Relaxed structures: V10Si6C

One point defect at a time was put into V10Si6C: C-on-Si antisite; V vacancy (site 1 of 3). The perfect cell has 34 atoms. Its lattice was held, and the atoms relaxed.

A neutral C-on-Si antisite in V10Si6C (P-31m), 34-atom cell, relaxed in r2SCAN:
34
Lattice="7.0984 0 0 -3.5492 6.1474 0 0 0 9.5872" pbc="T T T"
C 0.04 0 0.023
V 3.529 2.058 0.007
V -0.02 4.089 0.007
Si 4.303 0 1.123
V 1.733 0 1.239
V -0.817 1.464 1.185
V 2.733 4.683 1.185
Si 1.415 2.505 1.272
Si 4.964 3.642 1.272
V 3.513 1.892 2.444
V -0.037 4.255 2.444
C 2.701 0 3.54
V 5.274 0 3.621
V 0.925 1.375 3.6
Si -1.408 2.487 3.566
Si 2.141 3.661 3.566
V -2.624 4.773 3.6
C 7.071 0 4.775
V 3.522 1.91 4.763
V -0.027 4.238 4.763
V 1.722 0 5.912
V -0.828 1.47 5.953
Si 1.413 2.488 5.984
Si 4.962 3.659 5.984
V 2.721 4.678 5.953
Si 4.295 0 6.132
V 3.534 2.061 7.188
V -0.015 4.087 7.188
Si 2.858 0 8.349
V 5.441 0 8.418
V 0.855 1.462 8.418
Si 5.668 2.459 8.354
Si 2.119 3.688 8.354
V -2.694 4.685 8.418

A neutral C-on-Si antisite in V10Si6C (P-31m), 34-atom cell, relaxed in PBEsol:
34
Lattice="7.068 0 0 -3.534 6.1211 0 0 0 9.5544" pbc="T T T"
C 0.037 0 0.024
V 3.515 2.047 0.008
V -0.019 4.074 0.008
Si 4.284 0 1.129
V 1.722 0 1.235
V -0.816 1.458 1.178
V 2.718 4.663 1.178
Si 1.406 2.489 1.264
Si 4.94 3.632 1.264
V 3.496 1.886 2.437
V -0.038 4.235 2.437
C 2.698 0 3.531
V 5.261 0 3.615
V 0.929 1.365 3.589
Si -1.395 2.467 3.556
Si 2.139 3.654 3.556
V -2.605 4.756 3.589
V 3.505 1.899 4.744
V -0.029 4.222 4.744
C 7.04 0 4.755
V 1.714 0 5.88
V -0.825 1.462 5.932
V 2.709 4.659 5.932
Si 1.405 2.474 5.961
Si 4.939 3.647 5.961
Si 4.279 0 6.103
V 3.519 2.051 7.163
V -0.015 4.07 7.163
Si 2.837 0 8.322
Si 5.646 2.446 8.329
Si 2.112 3.675 8.329
V 5.414 0 8.393
V 0.848 1.455 8.391
V -2.686 4.666 8.391

A neutral V vacancy (site 1 of 3) in V10Si6C (P-31m), 34-atom cell, relaxed in r2SCAN:
{"group": "P312", "cell": {"a": 7.098, "c": 9.587}, "sites": [["C", "1a", 0, 0, 0], ["C", "1b", 0, 0, 0.5], ["Si", "6l", 0.0012, 0.4034, 0.3705], ["Si", "6l", 0.0104, 0.4112, 0.8795], ["V", "1d", "1/3", "2/3", 0.5], ["V", "1e", "2/3", "1/3", 0], ["V", "1f", "2/3", "1/3", 0.5], ["V", "2h", "1/3", "2/3", 0.2451], ["V", "2i", "2/3", "1/3", 0.2491], ["V", "6l", 0.2368, 0.0056, 0.1264], ["V", "6l", 0.2379, 0.0013, 0.6236]]}

A neutral V vacancy (site 1 of 3) in V10Si6C (P-31m), 34-atom cell, relaxed in PBEsol:
{"group": "P312", "cell": {"a": 7.068, "c": 9.554}, "sites": [["C", "1a", 0, 0, 0], ["C", "1b", 0, 0, 0.5], ["Si", "6l", 0.001, 0.4026, 0.3709], ["Si", "6l", 0.0112, 0.4109, 0.8804], ["V", "1d", "1/3", "2/3", 0.5], ["V", "1e", "2/3", "1/3", 0], ["V", "1f", "2/3", "1/3", 0.5], ["V", "2h", "1/3", "2/3", 0.2455], ["V", "2i", "2/3", "1/3", 0.2488], ["V", "6l", 0.237, 0.0058, 0.1261], ["V", "6l", 0.2379, 0.0012, 0.6233]]}
